Relaxed structures: I-42d CaGeN2(110) on P-3m1 Pr2O3(01-11)

3 cells of CaGeN2(110) on 3 of Pr2O3(01-11), with [001] along [1-213]; the film is strained by +2.2% and −3.5% in the plane and +1.4% along its normal. The learned potential PET-MAD placed the film on the substrate, for up to three pairs of terminations. DFT then relaxed up to 6 Å on each side of the interface, with the rest of the substrate held and the rest of the film rigid, and the same atoms of each slab alone.

The interface (30 Ca, 30 Ge, 60 N, 63 O and 42 Pr atoms), relaxed in r2SCAN+rVV10:
225
Lattice="-1.9409 6.9046 0 -11.6454 0 0 0 0 53.76" pbc="T T F"
O -9.705 5.916 7.165
O -5.823 5.916 7.165
O -1.941 5.916 7.165
Pr -11.648 4.766 7.779
Pr -7.766 4.766 7.779
Pr -3.885 4.766 7.779
O -9.703 2.801 8.192
O -5.821 2.801 8.192
O -1.939 2.801 8.192
Pr -11.646 1.032 8.319
Pr -7.764 1.032 8.319
Pr -3.883 1.032 8.319
O -11.644 6.829 8.997
O -7.762 6.829 8.997
O -3.881 6.829 8.997
O -11.645 4.283 10.06
O -7.763 4.283 10.06
O -3.881 4.283 10.06
Pr -9.705 3.117 10.713
Pr -5.824 3.117 10.713
Pr -1.942 3.117 10.713
O -11.646 1.281 10.91
O -7.764 1.281 10.91
O -3.882 1.281 10.91
Pr -11.645 6.363 11.279
Pr -7.763 6.363 11.279
Pr -3.881 6.363 11.279
O -9.703 5.23 11.938
O -5.821 5.23 11.938
O -1.939 5.23 11.938
O -9.704 2.6 13.065
O -5.823 2.6 13.065
O -1.941 2.6 13.065
Pr -11.645 1.487 13.728
Pr -7.764 1.487 13.728
Pr -3.882 1.487 13.728
O -11.645 6.547 13.982
O -7.764 6.547 13.982
O -3.882 6.547 13.982
Pr -9.704 4.702 14.237
Pr -5.823 4.702 14.237
Pr -1.941 4.702 14.237
O -11.645 3.59 14.9
O -7.764 3.59 14.9
O -3.882 3.59 14.9
O -11.645 0.963 16.001
O -7.764 0.963 16.001
O -3.882 0.963 16.001
Pr -11.645 6.755 16.664
Pr -7.764 6.755 16.664
Pr -3.882 6.755 16.664
O -9.704 4.91 16.919
O -5.823 4.91 16.919
O -1.941 4.91 16.919
Pr -11.645 3.066 17.173
Pr -7.764 3.066 17.173
Pr -3.882 3.066 17.173
O -9.704 1.953 17.836
O -5.823 1.953 17.836
O -1.941 1.953 17.836
O -11.645 6.231 18.938
O -7.764 6.231 18.938
O -3.882 6.231 18.938
Pr -9.704 5.118 19.6
Pr -5.823 5.118 19.6
Pr -1.941 5.118 19.6
O -11.645 3.273 19.855
O -7.764 3.273 19.855
O -3.882 3.273 19.855
Pr -9.704 1.429 20.11
Pr -5.823 1.429 20.11
Pr -1.941 1.429 20.11
O -11.645 0.316 20.773
O -7.764 0.316 20.773
O -3.882 0.316 20.773
O -1.923 4.546 21.854
O -9.713 4.627 21.906
O -5.822 4.56 21.899
Pr -3.867 3.444 22.585
Pr -11.615 3.458 22.572
Pr -7.801 3.509 22.609
O -9.71 1.657 22.694
O -1.902 1.594 22.918
O -5.849 1.665 22.954
Pr -1.922 6.693 23.01
Pr -5.764 6.646 23.073
Pr -9.777 6.744 23.092
O -3.795 5.507 23.686
O -11.702 5.553 23.738
O -7.767 5.664 23.792
O -3.82 2.881 24.891
O -11.619 2.974 24.867
O -7.765 3.023 24.893
Pr -5.931 1.749 25.459
Pr -1.908 1.744 25.488
O -8.065 0.272 25.561
O -5.549 6.767 25.567
Pr -9.717 2.064 25.853
Pr -3.853 4.993 26.034
Pr -7.507 5.13 26.035
Pr -11.639 5.182 26.001
O -2.064 6.903 25.995
O -9.609 4.357 26.642
O -5.73 3.744 26.686
O -1.571 3.536 27.052
N -7.728 6.855 28.074
N -10.287 2.018 28.308
Ca -0.412 0.297 28.402
N -3.462 4.949 28.509
Ca -5.063 3.064 28.696
Ge -1.824 4.195 28.739
Ca -9.603 5.125 28.705
Ge -6.164 6.604 28.876
N -2.832 0.849 28.997
N -11.993 5.359 28.953
Ge -8.731 1.85 29.089
N -7.361 3.008 29.191
N -1.737 3.213 30.315
N -8.643 0.636 30.418
N -6.286 5.55 30.394
Ca -11.104 2.777 30.529
Ca -6.356 0.59 30.606
Ge -2.863 1.787 30.628
Ge -11.952 6.282 30.61
Ge -7.419 4.077 30.714
Ca -3.866 5.471 30.694
N -0.065 0.052 30.872
N -4.648 2.165 30.957
N -9.227 4.379 30.967
N -2.366 1.021 32.257
N -6.895 3.386 32.328
N -11.508 5.58 32.275
Ge -0.574 0.629 32.581
Ca -8.673 1.718 32.593
Ge -5.117 2.933 32.582
Ca -1.571 3.949 32.593
Ge -9.711 5.197 32.573
Ca -6.13 6.359 32.648
N -11.028 2.025 32.884
N -3.899 4.31 32.893
N -8.483 6.603 32.873
N -5.211 2.003 34.217
N -9.739 4.304 34.217
N -2.623 6.606 34.217
Ge -6.435 0.616 34.524
Ca -2.844 1.699 34.52
Ge -10.964 2.917 34.524
Ca -7.373 4.001 34.52
Ge -3.847 5.219 34.524
Ca -11.902 6.303 34.52
N -8.214 1.042 34.836
N -1.098 3.344 34.836
N -5.626 5.645 34.836
N -10.479 2.193 36.166
N -3.362 4.495 36.166
N -7.891 6.796 36.166
Ca -0.579 0.547 36.48
Ge -8.7 1.766 36.477
Ca -5.108 2.849 36.48
Ge -1.583 4.068 36.477
Ca -9.637 5.15 36.48
Ge -6.112 6.369 36.477
N -2.943 0.85 36.785
N -7.472 3.151 36.785
N -12.001 5.452 36.785
N -8.769 0.852 38.113
N -1.652 3.153 38.113
N -6.181 5.455 38.113
Ca -6.403 0.549 38.416
Ge -2.877 1.767 38.42
Ca -10.931 2.85 38.416
Ge -7.405 4.068 38.42
Ca -3.815 5.152 38.416
Ge -11.934 6.37 38.42
N -4.656 2.193 38.731
N -9.185 4.494 38.731
N -2.068 6.796 38.731
N -2.392 1.042 40.062
N -6.921 3.344 40.062
N -11.449 5.645 40.062
Ge -0.613 0.616 40.373
Ca -8.666 1.698 40.376
Ge -5.142 2.917 40.373
Ca -1.55 3.999 40.376
Ge -9.67 5.219 40.373
Ca -6.078 6.301 40.376
N -11.03 2 40.681
N -3.914 4.302 40.681
N -8.443 6.603 40.681
N -5.222 2.006 42.005
N -9.751 4.308 42.005
N -2.635 6.609 42.005
Ge -6.431 0.618 42.324
Ca -2.88 1.734 42.268
Ge -10.96 2.919 42.324
Ca -7.409 4.035 42.268
Ge -3.843 5.221 42.324
Ca -11.937 6.337 42.268
N -8.218 1.023 42.6
N -1.101 3.324 42.6
N -5.63 5.626 42.6
N -10.473 2.204 43.987
N -3.356 4.506 43.987
N -7.885 6.808 43.987
Ge -8.691 1.757 44.226
Ge -1.575 4.059 44.226
Ge -6.104 6.36 44.226
Ca -0.671 0.657 44.279
Ca -5.199 2.958 44.279
Ca -9.728 5.26 44.279
N -2.976 0.853 44.478
N -7.504 3.155 44.478
N -12.033 5.456 44.478
N -8.636 0.749 45.806
N -1.519 3.05 45.806
N -6.048 5.352 45.806
Ge -3.001 1.985 45.908
Ge -7.529 4.286 45.908
Ge -12.058 6.588 45.908
Ca -6.334 0.38 46.409
Ca -10.862 2.681 46.409
Ca -3.746 4.983 46.409
N -11.676 0.155 46.541
N -4.56 2.456 46.541
N -9.088 4.758 46.541

The strained slab of I-42d CaGeN2(110) alone (30 Ca, 30 Ge and 60 N atoms), relaxed in r2SCAN+rVV10:
120
Lattice="-1.9409 6.9046 0 -11.6454 0 0 0 0 32" pbc="T T F"
N -5.844 0.163 6.913
N -10.373 2.465 6.913
N -3.256 4.767 6.912
Ca -0.512 0.355 7.052
Ca -5.041 2.655 7.051
Ca -9.568 4.958 7.051
Ge -8.809 1.982 7.534
Ge -1.691 4.284 7.533
Ge -6.22 6.585 7.534
N -2.802 0.759 7.631
N -7.33 3.06 7.631
N -11.858 5.361 7.631
N -8.793 0.867 8.976
N -1.677 3.169 8.976
N -6.205 5.47 8.976
Ca -6.481 0.627 9.171
Ge -2.861 1.76 9.217
Ca -11.011 2.93 9.17
Ge -7.389 4.061 9.217
Ca -3.893 5.229 9.17
Ge -11.918 6.363 9.217
N -4.644 2.218 9.449
N -9.173 4.52 9.449
N -2.057 6.82 9.449
N -2.39 1.03 10.848
N -6.919 3.331 10.848
N -11.447 5.633 10.848
Ge -0.602 0.614 11.122
Ge -5.131 2.916 11.122
Ge -9.659 5.217 11.122
Ca -8.69 1.725 11.187
Ca -1.573 4.026 11.187
Ca -6.102 6.327 11.187
N -11.033 2.002 11.442
N -3.917 4.304 11.442
N -8.445 6.605 11.442
N -5.203 1.999 12.77
N -9.732 4.301 12.77
N -2.615 6.602 12.77
Ge -6.427 0.612 13.077
Ca -2.837 1.696 13.073
Ge -10.956 2.914 13.077
Ca -7.365 3.997 13.073
Ge -3.839 5.215 13.077
Ca -11.894 6.299 13.073
N -8.206 1.038 13.389
N -1.09 3.34 13.389
N -5.619 5.641 13.389
N -10.471 2.189 14.719
N -3.355 4.491 14.719
N -7.883 6.793 14.719
Ca -0.571 0.544 15.033
Ge -8.692 1.763 15.03
Ca -5.1 2.845 15.033
Ge -1.575 4.064 15.03
Ca -9.629 5.147 15.033
Ge -6.104 6.366 15.03
N -2.936 0.846 15.338
N -7.464 3.147 15.338
N -11.993 5.449 15.338
N -8.761 0.848 16.666
N -1.645 3.15 16.666
N -6.173 5.451 16.666
Ca -6.395 0.545 16.969
Ge -2.869 1.763 16.973
Ca -10.924 2.847 16.969
Ge -7.398 4.065 16.973
Ca -3.807 5.148 16.969
Ge -11.926 6.366 16.973
N -4.648 2.189 17.285
N -9.177 4.491 17.285
N -2.06 6.792 17.285
N -2.384 1.039 18.615
N -6.913 3.34 18.615
N -11.442 5.642 18.615
Ge -0.605 0.612 18.926
Ca -8.658 1.694 18.929
Ge -5.134 2.914 18.926
Ca -1.542 3.996 18.929
Ge -9.663 5.215 18.926
Ca -6.071 6.298 18.929
N -11.023 1.997 19.234
N -3.906 4.298 19.234
N -8.435 6.6 19.234
N -5.215 2.003 20.558
N -9.743 4.304 20.558
N -2.627 6.606 20.558
Ca -2.872 1.73 20.821
Ca -7.401 4.032 20.821
Ca -11.93 6.333 20.821
Ge -6.423 0.614 20.877
Ge -10.952 2.916 20.877
Ge -3.835 5.217 20.877
N -8.21 1.019 21.153
N -1.094 3.321 21.153
N -5.622 5.622 21.153
N -10.465 2.201 22.541
N -3.348 4.503 22.541
N -7.877 6.804 22.541
Ca -0.663 0.653 22.832
Ge -8.684 1.754 22.779
Ca -5.192 2.955 22.832
Ge -1.567 4.055 22.779
Ca -9.72 5.256 22.832
Ge -6.096 6.357 22.779
N -2.968 0.85 23.031
N -7.497 3.151 23.031
N -12.025 5.453 23.031
N -8.628 0.745 24.359
N -1.511 3.046 24.359
N -6.04 5.348 24.359
Ge -2.993 1.981 24.462
Ge -7.522 4.283 24.462
Ge -12.05 6.584 24.462
Ca -6.326 0.376 24.962
Ca -10.854 2.678 24.962
Ca -3.738 4.979 24.962
N -11.668 0.151 25.095
N -4.552 2.453 25.095
N -9.081 4.754 25.095
